Relaxed structures: Im-3m Li(110) on Pnnm Ti2Se(010)

18 cells of Li(110) on 4 of Ti2Se(010), with [1-1-3] along [100]; the film is strained by +4.4% and +0.2% in the plane and −2.4% along its normal. The learned potential PET-MAD placed the film on the substrate, for up to three pairs of terminations. DFT then relaxed up to 6 Å on each side of the interface, with the rest of the substrate held and the rest of the film rigid, and the same atoms of each slab alone.

The interface (Li90Se48Ti96), relaxed in r2SCAN+rVV10:
234
Lattice="0 11.706 0 -13.7243 0 0 0 0 38.4" pbc="T T F"
Se -10.295 9.589 6.847
Se -6.864 9.589 6.847
Se -3.433 9.589 6.847
Se -0.002 9.589 6.847
Se -10.292 2.915 7.722
Se -6.861 2.915 7.722
Se -3.43 2.915 7.722
Se 0.001 2.915 7.722
Ti -10.295 0.247 7.761
Ti -6.864 0.247 7.761
Ti -3.433 0.247 7.761
Ti -0.002 0.247 7.761
Ti -12.011 4.913 7.921
Ti -8.58 4.913 7.921
Ti -5.149 4.913 7.921
Ti -1.718 4.913 7.921
Ti -10.295 7.254 7.967
Ti -6.864 7.254 7.967
Ti -3.433 7.254 7.967
Ti -0.002 7.254 7.967
Ti -12.009 9.982 8.757
Ti -8.578 9.982 8.757
Ti -5.146 9.982 8.757
Ti -1.715 9.982 8.757
Ti -12.008 1.712 9.33
Ti -8.576 1.712 9.33
Ti -5.145 1.712 9.33
Ti -1.714 1.712 9.33
Ti -10.293 4.497 10.054
Ti -6.862 4.497 10.054
Ti -3.431 4.497 10.054
Ti 0 4.497 10.054
Ti -12.008 6.836 10.058
Ti -8.577 6.836 10.058
Ti -5.146 6.836 10.058
Ti -1.714 6.836 10.058
Se -10.292 8.696 10.274
Se -6.861 8.696 10.274
Se -3.43 8.696 10.274
Se 0.001 8.696 10.274
Ti -10.295 11.366 10.586
Ti -6.864 11.366 10.586
Ti -3.433 11.366 10.586
Ti -0.002 11.366 10.586
Se -10.292 2.196 11.198
Se -6.861 2.196 11.198
Se -3.43 2.196 11.198
Se 0.001 2.196 11.198
Se -12.01 5.067 11.968
Se -8.579 5.067 11.968
Se -5.148 5.067 11.968
Se -1.717 5.067 11.968
Ti -12.009 9.481 11.972
Ti -8.578 9.481 11.972
Ti -5.147 9.481 11.972
Ti -1.716 9.481 11.972
Ti -10.293 6.928 12.433
Ti -6.862 6.928 12.433
Ti -3.431 6.928 12.433
Ti 0 6.928 12.433
Ti -12.009 1.075 12.772
Ti -8.578 1.075 12.772
Ti -5.147 1.075 12.772
Ti -1.716 1.075 12.772
Ti -10.293 3.646 13.25
Ti -6.862 3.646 13.25
Ti -3.431 3.646 13.25
Ti 0 3.646 13.25
Se -10.293 10.912 13.241
Se -6.862 10.912 13.241
Se -3.431 10.912 13.241
Se 0 10.912 13.241
Se -12.009 8.041 14.051
Se -8.578 8.041 14.051
Se -5.147 8.041 14.051
Se -1.716 8.041 14.051
Ti -12.009 5.505 14.649
Ti -8.578 5.505 14.649
Ti -5.147 5.505 14.649
Ti -1.716 5.505 14.649
Se -12.009 2.868 14.98
Se -8.578 2.868 14.98
Se -5.147 2.868 14.98
Se -1.716 2.868 14.98
Ti -10.293 1.004 15.117
Ti -6.862 1.004 15.117
Ti -3.431 1.004 15.117
Ti 0 1.004 15.117
Ti -12.009 10.363 15.149
Ti -8.578 10.363 15.149
Ti -5.147 10.363 15.149
Ti -1.716 10.363 15.149
Ti -10.291 7.546 15.931
Ti -6.862 7.547 15.933
Ti -3.432 7.55 15.932
Ti 0.001 7.55 15.93
Ti -10.288 4.152 16.505
Ti -6.869 4.155 16.504
Ti -3.432 4.158 16.494
Ti 0.001 4.152 16.493
Ti -12.003 1.311 17.303
Ti -8.591 1.318 17.298
Ti -5.147 1.313 17.293
Ti -1.718 1.306 17.297
Ti -13.719 10.717 17.318
Ti -10.291 10.729 17.325
Ti -6.867 10.723 17.311
Ti -3.43 10.724 17.315
Se -11.999 8.83 17.434
Se -8.579 8.828 17.437
Se -5.147 8.83 17.439
Se -1.715 8.831 17.433
Ti -12 6.204 17.82
Ti -8.576 6.204 17.834
Ti -5.145 6.209 17.826
Ti -1.722 6.209 17.82
Se -5.139 3.642 18.345
Se -1.724 3.639 18.346
Se -12.004 3.642 18.354
Se -8.586 3.639 18.387
Ti -13.716 8.13 19.201
Ti -10.287 8.14 19.233
Ti -6.871 8.155 19.236
Ti -3.418 8.162 19.237
Se -10.299 0.746 19.337
Se -6.875 0.737 19.29
Se -3.433 0.731 19.32
Se -0.003 0.714 19.315
Ti -11.996 10.491 19.508
Ti -8.584 10.511 19.494
Ti -5.153 10.522 19.471
Ti -1.712 10.494 19.502
Ti -6.83 4.782 19.85
Ti -3.43 4.799 19.849
Ti -0.011 4.804 19.807
Ti -10.315 4.774 19.9
Ti -12.061 2.274 20.433
Ti -5.189 2.269 20.419
Ti -1.714 2.269 20.427
Ti -8.546 2.263 20.494
Se -12.019 6.646 20.538
Se -5.143 6.659 20.539
Se -8.562 6.611 20.555
Se -1.698 6.636 20.552
Li -1.41 8.903 21.847
Li -8.619 9.041 21.847
Li -3.37 11.502 21.805
Li -13.665 11.564 21.821
Li -6.856 11.654 21.769
Li -12.038 8.894 21.866
Li -5.229 9.15 21.872
Li -10.277 11.683 21.858
Li -5.116 4.745 22.248
Li -8.425 4.612 22.262
Li -1.738 4.786 22.297
Li -3.446 7.065 22.324
Li -12.316 4.983 22.354
Li -10.228 6.745 22.378
Li -6.841 6.899 22.395
Li -10.541 2.998 22.633
Li -3.515 2.648 22.704
Li -0.105 2.652 22.719
Li -6.583 2.604 23.104
Li -4.82 0.392 24.311
Li -1.579 0.638 24.254
Li -11.998 1.1 24.32
Li -8.844 1.552 24.328
Li -7.465 10.569 24.329
Li -2.962 9.38 24.438
Li -10.458 10.057 24.356
Li -1.17 6.678 24.52
Li -13.543 9.795 24.498
Li -10.144 4.646 24.733
Li -7.034 5.052 24.738
Li -4.099 5.792 24.73
Li -11.891 7.166 24.679
Li -8.691 7.613 24.687
Li -5.683 8.268 24.683
Li -2.374 3.442 24.847
Li -13.167 4.047 24.873
Li -9.525 0.323 26.986
Li -6.475 0.973 26.986
Li -3.425 1.624 26.986
Li -0.376 2.274 26.986
Li -11.05 2.924 26.986
Li -8 3.575 26.986
Li -4.95 4.225 26.986
Li -1.901 4.875 26.986
Li -12.575 5.526 26.986
Li -9.525 6.176 26.986
Li -6.475 6.826 26.986
Li -3.425 7.477 26.986
Li -0.376 8.127 26.986
Li -11.05 8.777 26.986
Li -8 9.428 26.986
Li -4.95 10.078 26.986
Li -1.901 10.728 26.986
Li -12.575 11.379 26.986
Li -4.187 0.002 29.36
Li -1.137 0.653 29.36
Li -11.812 1.303 29.36
Li -8.762 1.953 29.36
Li -5.712 2.604 29.36
Li -2.662 3.254 29.36
Li -13.337 3.904 29.36
Li -10.287 4.555 29.36
Li -7.237 5.205 29.36
Li -4.187 5.855 29.36
Li -1.137 6.506 29.36
Li -11.812 7.156 29.36
Li -8.762 7.806 29.36
Li -5.712 8.457 29.36
Li -2.662 9.107 29.36
Li -13.337 9.757 29.36
Li -10.287 10.408 29.36
Li -7.237 11.058 29.36
Li -9.538 0.34 31.684
Li -6.489 0.99 31.684
Li -3.439 1.641 31.684
Li -0.389 2.291 31.684
Li -11.063 2.941 31.684
Li -8.014 3.592 31.684
Li -4.964 4.242 31.684
Li -1.914 4.892 31.684
Li -12.588 5.543 31.684
Li -9.538 6.193 31.684
Li -6.489 6.843 31.684
Li -3.439 7.494 31.684
Li -0.389 8.144 31.684
Li -11.063 8.794 31.684
Li -8.014 9.445 31.684
Li -4.964 10.095 31.684
Li -1.914 10.745 31.684
Li -12.588 11.396 31.684

The strained slab of Im-3m Li(110) alone (Li90), relaxed in r2SCAN+rVV10:
90
Lattice="0 11.706 0 -13.7243 0 0 0 0 22.4" pbc="T T F"
Li -9.541 0.343 6.504
Li -6.491 0.993 6.504
Li -3.441 1.643 6.504
Li -0.392 2.293 6.504
Li -11.066 2.944 6.504
Li -8.016 3.594 6.504
Li -4.966 4.245 6.504
Li -1.917 4.895 6.504
Li -12.591 5.545 6.504
Li -9.541 6.196 6.504
Li -6.491 6.846 6.504
Li -3.441 7.496 6.504
Li -0.392 8.146 6.504
Li -11.066 8.797 6.504
Li -8.016 9.447 6.504
Li -4.966 10.098 6.504
Li -1.917 10.748 6.504
Li -12.591 11.398 6.504
Li -4.191 0.005 8.827
Li -1.141 0.656 8.827
Li -11.816 1.306 8.827
Li -8.766 1.956 8.827
Li -5.716 2.607 8.827
Li -2.666 3.257 8.827
Li -13.341 3.907 8.827
Li -10.291 4.558 8.827
Li -7.241 5.208 8.827
Li -4.191 5.858 8.827
Li -1.141 6.509 8.827
Li -11.816 7.159 8.827
Li -8.766 7.809 8.827
Li -5.716 8.46 8.827
Li -2.666 9.11 8.827
Li -13.341 9.76 8.827
Li -10.291 10.411 8.827
Li -7.241 11.061 8.827
Li -9.527 0.324 11.197
Li -6.477 0.975 11.197
Li -3.427 1.625 11.197
Li -0.377 2.275 11.197
Li -11.052 2.925 11.197
Li -8.002 3.576 11.197
Li -4.952 4.226 11.197
Li -1.902 4.877 11.197
Li -12.576 5.527 11.197
Li -9.527 6.177 11.197
Li -6.477 6.827 11.197
Li -3.427 7.478 11.197
Li -0.377 8.128 11.197
Li -11.052 8.778 11.197
Li -8.002 9.429 11.197
Li -4.952 10.079 11.197
Li -1.902 10.729 11.197
Li -12.576 11.38 11.197
Li -4.189 0.004 13.572
Li -1.139 0.654 13.572
Li -11.813 1.304 13.572
Li -8.764 1.955 13.572
Li -5.714 2.605 13.572
Li -2.664 3.255 13.572
Li -13.338 3.906 13.572
Li -10.289 4.556 13.572
Li -7.239 5.206 13.572
Li -4.189 5.857 13.572
Li -1.139 6.507 13.572
Li -11.813 7.157 13.572
Li -8.764 7.808 13.572
Li -5.714 8.458 13.572
Li -2.664 9.108 13.572
Li -13.338 9.759 13.572
Li -10.289 10.409 13.572
Li -7.239 11.059 13.572
Li -9.54 0.341 15.896
Li -6.49 0.991 15.896
Li -3.44 1.642 15.896
Li -0.39 2.292 15.896
Li -11.065 2.942 15.896
Li -8.015 3.593 15.896
Li -4.965 4.243 15.896
Li -1.915 4.893 15.896
Li -12.59 5.544 15.896
Li -9.54 6.194 15.896
Li -6.49 6.844 15.896
Li -3.44 7.495 15.896
Li -0.39 8.145 15.896
Li -11.065 8.795 15.896
Li -8.015 9.446 15.896
Li -4.965 10.096 15.896
Li -1.915 10.746 15.896
Li -12.59 11.397 15.896

The interface (Li90Se48Ti96), relaxed in r2SCAN+rVV10:
234
Lattice="0 11.706 0 -13.7243 0 0 0 0 38.4" pbc="T T F"
Se -12.009 5.044 6.955
Se -8.578 5.044 6.955
Se -5.147 5.044 6.955
Se -1.716 5.044 6.955
Ti -12.013 9.221 7.102
Ti -8.582 9.221 7.102
Ti -5.151 9.221 7.102
Ti -1.72 9.221 7.102
Ti -10.292 6.844 7.686
Ti -6.861 6.844 7.686
Ti -3.43 6.844 7.686
Ti 0.001 6.844 7.686
Ti -12.009 1.283 8
Ti -8.578 1.283 8
Ti -5.146 1.283 8
Ti -1.715 1.283 8
Se -10.295 11.002 8.019
Se -6.864 11.002 8.019
Se -3.433 11.002 8.019
Se -0.002 11.002 8.019
Ti -10.294 3.64 8.299
Ti -6.863 3.64 8.299
Ti -3.432 3.64 8.299
Ti -0.001 3.64 8.299
Se -12.008 8.017 9.172
Se -8.576 8.017 9.172
Se -5.145 8.017 9.172
Se -1.714 8.017 9.172
Ti -12.008 5.486 9.668
Ti -8.577 5.486 9.668
Ti -5.146 5.486 9.668
Ti -1.715 5.486 9.668
Se -12.008 2.876 10.048
Se -8.577 2.876 10.048
Se -5.146 2.876 10.048
Se -1.715 2.876 10.048
Ti -10.293 0.989 10.112
Ti -6.862 0.989 10.112
Ti -3.431 0.989 10.112
Ti 0 0.989 10.112
Ti -12.008 10.375 10.107
Ti -8.577 10.375 10.107
Ti -5.146 10.375 10.107
Ti -1.715 10.375 10.107
Ti -10.292 7.522 11.002
Ti -6.861 7.522 11.002
Ti -3.43 7.522 11.002
Ti 0.001 7.522 11.002
Ti -10.295 4.165 11.54
Ti -6.864 4.165 11.54
Ti -3.433 4.165 11.54
Ti -0.001 4.165 11.54
Ti -12.009 1.343 12.306
Ti -8.578 1.343 12.306
Ti -5.147 1.343 12.306
Ti -1.716 1.343 12.306
Ti -10.293 10.702 12.338
Ti -6.862 10.702 12.338
Ti -3.431 10.702 12.338
Ti 0 10.702 12.338
Se -12.009 8.838 12.475
Se -8.578 8.838 12.475
Se -5.147 8.838 12.475
Se -1.716 8.838 12.475
Ti -12.009 6.201 12.807
Ti -8.578 6.201 12.807
Ti -5.147 6.201 12.807
Ti -1.716 6.201 12.807
Se -12.009 3.665 13.404
Se -8.578 3.665 13.404
Se -5.147 3.665 13.404
Se -1.716 3.665 13.404
Se -10.293 0.794 14.214
Se -6.862 0.794 14.214
Se -3.431 0.794 14.214
Se 0 0.794 14.214
Ti -10.293 8.06 14.206
Ti -6.862 8.06 14.206
Ti -3.431 8.06 14.206
Ti 0 8.06 14.206
Ti -12.009 10.631 14.683
Ti -8.578 10.631 14.683
Ti -5.147 10.631 14.683
Ti -1.716 10.631 14.683
Ti -10.293 4.778 15.022
Ti -6.862 4.778 15.022
Ti -3.431 4.778 15.022
Ti 0 4.778 15.022
Ti -12.006 2.206 15.491
Ti -8.577 2.202 15.493
Ti -5.149 2.205 15.492
Ti -1.718 2.206 15.49
Se -12.008 6.649 15.485
Se -8.58 6.648 15.484
Se -5.146 6.645 15.486
Se -1.714 6.653 15.482
Se -10.296 9.506 16.299
Se -6.858 9.506 16.288
Se -3.426 9.504 16.287
Se -0.005 9.506 16.293
Ti -10.301 0.339 16.903
Ti -6.854 0.34 16.893
Ti -3.425 0.347 16.897
Ti -0.01 0.347 16.898
Se -10.293 3.005 17.203
Se -6.866 3.011 17.208
Se -3.435 3.03 17.185
Se 0.001 3.024 17.183
Ti -1.716 4.885 17.347
Ti -11.991 4.883 17.37
Ti -8.579 4.872 17.37
Ti -5.168 4.89 17.387
Ti -13.713 7.179 17.437
Ti -10.289 7.189 17.43
Ti -6.871 7.184 17.42
Ti -3.439 7.175 17.433
Ti -8.568 10.007 18.149
Ti -5.127 9.981 18.143
Ti -12.025 10.004 18.155
Ti -1.726 9.989 18.153
Ti -8.578 1.723 18.743
Ti -12.029 1.771 18.768
Ti -5.124 1.776 18.759
Ti -1.728 1.81 18.772
Ti -3.411 4.596 19.4
Ti -0.008 4.603 19.384
Ti -10.243 4.557 19.46
Ti -6.95 4.561 19.518
Ti -11.978 6.766 19.621
Ti -8.588 6.809 19.617
Ti -5.152 6.752 19.586
Ti -1.714 6.773 19.599
Ti -6.772 11.454 19.747
Ti -0.071 11.509 19.743
Se -10.301 8.802 19.799
Se -6.836 8.766 19.755
Se -3.426 8.767 19.814
Se -0.01 8.772 19.793
Ti -10.328 11.469 19.766
Ti -3.426 11.485 19.805
Se -10.29 2.242 20.646
Se -6.856 2.22 20.622
Se -3.435 2.328 20.692
Se -0.004 2.353 20.679
Li -8.448 9.513 21.48
Li -12.117 9.709 21.495
Li -5.119 9.546 21.562
Li -1.71 9.645 21.582
Li -4.94 4.182 21.81
Li -1.675 4.244 21.791
Li -12.191 4.483 21.796
Li -8.547 0.701 21.882
Li -12.157 0.842 21.91
Li -1.73 0.98 21.926
Li -5.159 0.914 21.978
Li -3.385 6.788 22.026
Li -0.004 6.997 22.01
Li -10.471 7.526 22.031
Li -9.237 5.247 22.102
Li -6.754 6.605 22.06
Li -7.463 3.25 22.695
Li -10.363 2.566 23.023
Li -9.941 10.205 23.941
Li -6.813 10.623 24.035
Li -3.671 11.068 24.127
Li -0.519 11.427 24.235
Li -11.573 6.197 24.301
Li -8.598 7.476 24.409
Li -5.305 7.933 24.439
Li -2.151 8.43 24.431
Li -12.686 8.905 24.381
Li -2.398 2.579 24.531
Li -13.041 3.196 24.465
Li -3.909 5.23 24.499
Li -0.924 5.771 24.454
Li -6.889 4.964 24.645
Li -5.427 2.16 24.681
Li -11.445 0.668 24.783
Li -8.373 1.357 24.781
Li -9.707 4.116 24.87
Li -6.056 0.391 26.912
Li -3.006 1.041 26.912
Li -13.681 1.691 26.912
Li -10.631 2.341 26.912
Li -7.581 2.992 26.912
Li -4.531 3.642 26.912
Li -1.481 4.293 26.912
Li -12.156 4.943 26.912
Li -9.106 5.593 26.912
Li -6.056 6.244 26.912
Li -3.006 6.894 26.912
Li -13.681 7.544 26.912
Li -10.631 8.194 26.912
Li -7.581 8.845 26.912
Li -4.531 9.495 26.912
Li -1.481 10.146 26.912
Li -12.156 10.796 26.912
Li -9.106 11.446 26.912
Li -0.718 0.07 29.287
Li -11.393 0.72 29.287
Li -8.343 1.371 29.287
Li -5.293 2.021 29.287
Li -2.243 2.671 29.287
Li -12.918 3.322 29.287
Li -9.868 3.972 29.287
Li -6.818 4.622 29.287
Li -3.768 5.273 29.287
Li -0.718 5.923 29.287
Li -11.393 6.573 29.287
Li -8.343 7.224 29.287
Li -5.293 7.874 29.287
Li -2.243 8.524 29.287
Li -12.918 9.175 29.287
Li -9.868 9.825 29.287
Li -6.818 10.475 29.287
Li -3.768 11.126 29.287
Li -6.069 0.407 31.611
Li -3.02 1.058 31.611
Li -13.694 1.708 31.611
Li -10.644 2.358 31.611
Li -7.594 3.009 31.611
Li -4.545 3.659 31.611
Li -1.495 4.309 31.611
Li -12.169 4.96 31.611
Li -9.119 5.61 31.611
Li -6.069 6.26 31.611
Li -3.02 6.911 31.611
Li -13.694 7.561 31.611
Li -10.644 8.211 31.611
Li -7.594 8.862 31.611
Li -4.545 9.512 31.611
Li -1.495 10.162 31.611
Li -12.169 10.813 31.611
Li -9.119 11.463 31.611

The interface (Li90Se48Ti96), relaxed in r2SCAN+rVV10:
234
Lattice="0 11.706 0 -13.7243 0 0 0 0 38.4" pbc="T T F"
Se -12.01 4.937 6.665
Se -8.579 4.937 6.665
Se -5.147 4.937 6.665
Se -1.716 4.937 6.665
Ti -10.294 6.558 7.628
Ti -6.863 6.558 7.628
Ti -3.432 6.558 7.628
Ti -0.001 6.558 7.628
Ti -10.295 3.747 8.105
Ti -6.864 3.747 8.105
Ti -3.433 3.747 8.105
Ti -0.002 3.747 8.105
Se -12.01 8.165 8.612
Se -8.579 8.165 8.612
Se -5.148 8.165 8.612
Se -1.717 8.165 8.612
Ti -12.007 5.51 9.415
Ti -8.576 5.51 9.415
Ti -5.145 5.51 9.415
Ti -1.714 5.51 9.415
Se -12.011 2.787 9.704
Se -8.58 2.787 9.704
Se -5.149 2.787 9.704
Se -1.718 2.787 9.704
Ti -10.297 0.873 9.845
Ti -6.866 0.873 9.845
Ti -3.435 0.873 9.845
Ti -0.004 0.873 9.845
Ti -12.011 10.341 9.937
Ti -8.579 10.341 9.937
Ti -5.148 10.341 9.937
Ti -1.717 10.341 9.937
Ti -10.293 7.574 10.584
Ti -6.862 7.574 10.584
Ti -3.431 7.574 10.584
Ti 0 7.574 10.584
Ti -10.295 4.16 11.214
Ti -6.864 4.16 11.214
Ti -3.433 4.16 11.214
Ti -0.002 4.16 11.214
Ti -12.009 1.325 11.995
Ti -8.578 1.325 11.995
Ti -5.147 1.325 11.995
Ti -1.716 1.325 11.995
Ti -13.723 10.696 11.996
Ti -10.292 10.696 11.996
Ti -6.861 10.696 11.996
Ti -3.429 10.696 11.996
Se -12.008 8.825 12.144
Se -8.577 8.825 12.144
Se -5.146 8.825 12.144
Se -1.714 8.825 12.144
Ti -12.011 6.204 12.485
Ti -8.58 6.204 12.485
Ti -5.149 6.204 12.485
Ti -1.718 6.204 12.485
Se -12.009 3.665 13.061
Se -8.578 3.665 13.061
Se -5.147 3.665 13.061
Se -1.716 3.665 13.061
Se -10.293 0.794 13.871
Se -6.862 0.794 13.871
Se -3.431 0.794 13.871
Se 0 0.794 13.871
Ti -10.293 8.06 13.863
Ti -6.862 8.06 13.863
Ti -3.431 8.06 13.863
Ti 0 8.06 13.863
Ti -12.009 10.631 14.34
Ti -8.578 10.631 14.34
Ti -5.147 10.631 14.34
Ti -1.716 10.631 14.34
Ti -10.293 4.778 14.679
Ti -6.862 4.778 14.679
Ti -3.431 4.778 14.679
Ti 0 4.778 14.679
Se -12.009 6.647 15.148
Se -8.578 6.647 15.148
Se -5.147 6.647 15.148
Se -1.716 6.647 15.148
Ti -12.009 2.207 15.156
Ti -8.578 2.207 15.156
Ti -5.147 2.207 15.156
Ti -1.716 2.207 15.156
Se -10.293 9.518 15.958
Se -6.862 9.518 15.958
Se -3.431 9.518 15.958
Se 0 9.518 15.958
Ti -0.006 0.349 16.541
Ti -10.283 0.351 16.547
Ti -6.859 0.352 16.562
Ti -3.443 0.352 16.557
Se -13.72 2.969 16.894
Se -10.305 2.976 16.887
Se -6.868 2.992 16.887
Se -3.418 2.986 16.892
Ti -12.026 4.849 17.023
Ti -8.621 4.86 17.038
Ti -1.672 4.86 17.035
Ti -5.127 4.866 17.053
Ti -13.69 7.199 17.066
Ti -10.323 7.191 17.078
Ti -6.888 7.171 17.07
Ti -3.4 7.182 17.056
Ti -8.561 10.041 17.792
Ti -5.152 10.031 17.794
Ti -12.008 10.065 17.779
Ti -1.73 10.053 17.785
Ti -12.015 1.688 18.445
Ti -8.584 1.729 18.468
Ti -5.147 1.737 18.473
Ti -1.715 1.699 18.452
Ti -6.93 4.592 19.041
Ti -10.438 4.551 19.113
Ti -3.269 4.576 19.1
Ti -13.649 4.559 19.185
Ti -5.108 6.699 19.18
Ti -1.611 6.783 19.266
Se -6.858 8.656 19.279
Se -3.429 8.694 19.287
Se -10.288 8.774 19.278
Se -0.004 8.762 19.27
Ti -8.709 6.738 19.351
Ti -11.995 6.839 19.409
Ti -10.249 11.39 19.672
Ti -6.851 11.372 19.703
Ti -3.467 11.377 19.698
Ti -0.037 11.386 19.655
Se -10.329 2.269 20.382
Se -6.875 2.303 20.41
Se -3.409 2.306 20.389
Se 0.001 2.26 20.366
Li -5.137 4.058 21.024
Ti -8.51 9.464 21.015
Ti -5.162 9.458 21.029
Ti -1.744 9.532 20.998
Ti -12.044 9.591 20.953
Li -8.621 3.906 21.083
Li -6.708 6.755 21.329
Li -3.427 6.936 21.33
Ti -12 0.708 21.602
Ti -8.624 0.809 21.71
Ti -1.729 0.82 21.677
Ti -5.141 0.869 21.704
Li -1.556 5.173 21.752
Li -11.726 5.49 21.901
Li -0.017 7.32 21.996
Li -8.923 6.052 22.294
Se -10.29 10.659 22.481
Se -0.045 10.744 22.47
Se -6.857 10.785 22.485
Se -3.466 10.784 22.481
Li -13.561 3.153 22.61
Li -10.519 3.057 22.699
Li -3.276 3.224 22.688
Li -6.873 3.187 22.764
Li -10.35 8.105 22.762
Li -5.006 5.821 23.003
Li -6.777 8.378 23.268
Li -3.353 8.431 23.326
Li -3.539 0.847 24.349
Li -12.216 9.784 24.325
Li -10.492 0.632 24.439
Li -13.584 0.717 24.351
Li -6.852 0.767 24.416
Li -8.681 10.204 24.404
Li -5.186 10.356 24.433
Li -1.796 10.52 24.416
Li -13.626 5.194 24.531
Li -8.623 2.651 24.75
Li -9.939 4.949 24.686
Li -2.864 5.41 24.723
Li -0.958 7.824 24.679
Li -5.053 3.03 24.76
Li -6.915 5.166 24.809
Li -11.635 7.003 24.832
Li -1.593 2.755 24.866
Li -12.007 2.99 24.984
Li -8.493 7.428 24.995
Li -4.954 7.627 25.194
Li -5.445 0.411 27.163
Li -2.395 1.062 27.163
Li -13.07 1.712 27.163
Li -10.02 2.362 27.163
Li -6.97 3.013 27.163
Li -3.92 3.663 27.163
Li -0.871 4.313 27.163
Li -11.545 4.964 27.163
Li -8.495 5.614 27.163
Li -5.445 6.264 27.163
Li -2.395 6.915 27.163
Li -13.07 7.565 27.163
Li -10.02 8.215 27.163
Li -6.97 8.866 27.163
Li -3.92 9.516 27.163
Li -0.871 10.166 27.163
Li -11.545 10.817 27.163
Li -8.495 11.467 27.163
Li -0.107 0.091 29.537
Li -10.782 0.741 29.537
Li -7.732 1.391 29.537
Li -4.682 2.042 29.537
Li -1.632 2.692 29.537
Li -12.307 3.342 29.537
Li -9.257 3.993 29.537
Li -6.207 4.643 29.537
Li -3.157 5.293 29.537
Li -0.107 5.944 29.537
Li -10.782 6.594 29.537
Li -7.732 7.244 29.537
Li -4.682 7.895 29.537
Li -1.632 8.545 29.537
Li -12.307 9.195 29.537
Li -9.257 9.846 29.537
Li -6.207 10.496 29.537
Li -3.157 11.146 29.537
Li -5.459 0.428 31.861
Li -2.409 1.079 31.861
Li -13.083 1.729 31.861
Li -10.033 2.379 31.861
Li -6.984 3.03 31.861
Li -3.934 3.68 31.861
Li -0.884 4.33 31.861
Li -11.558 4.981 31.861
Li -8.508 5.631 31.861
Li -5.459 6.281 31.861
Li -2.409 6.931 31.861
Li -13.083 7.582 31.861
Li -10.033 8.232 31.861
Li -6.984 8.883 31.861
Li -3.934 9.533 31.861
Li -0.884 10.183 31.861
Li -11.558 10.834 31.861
Li -8.508 11.484 31.861
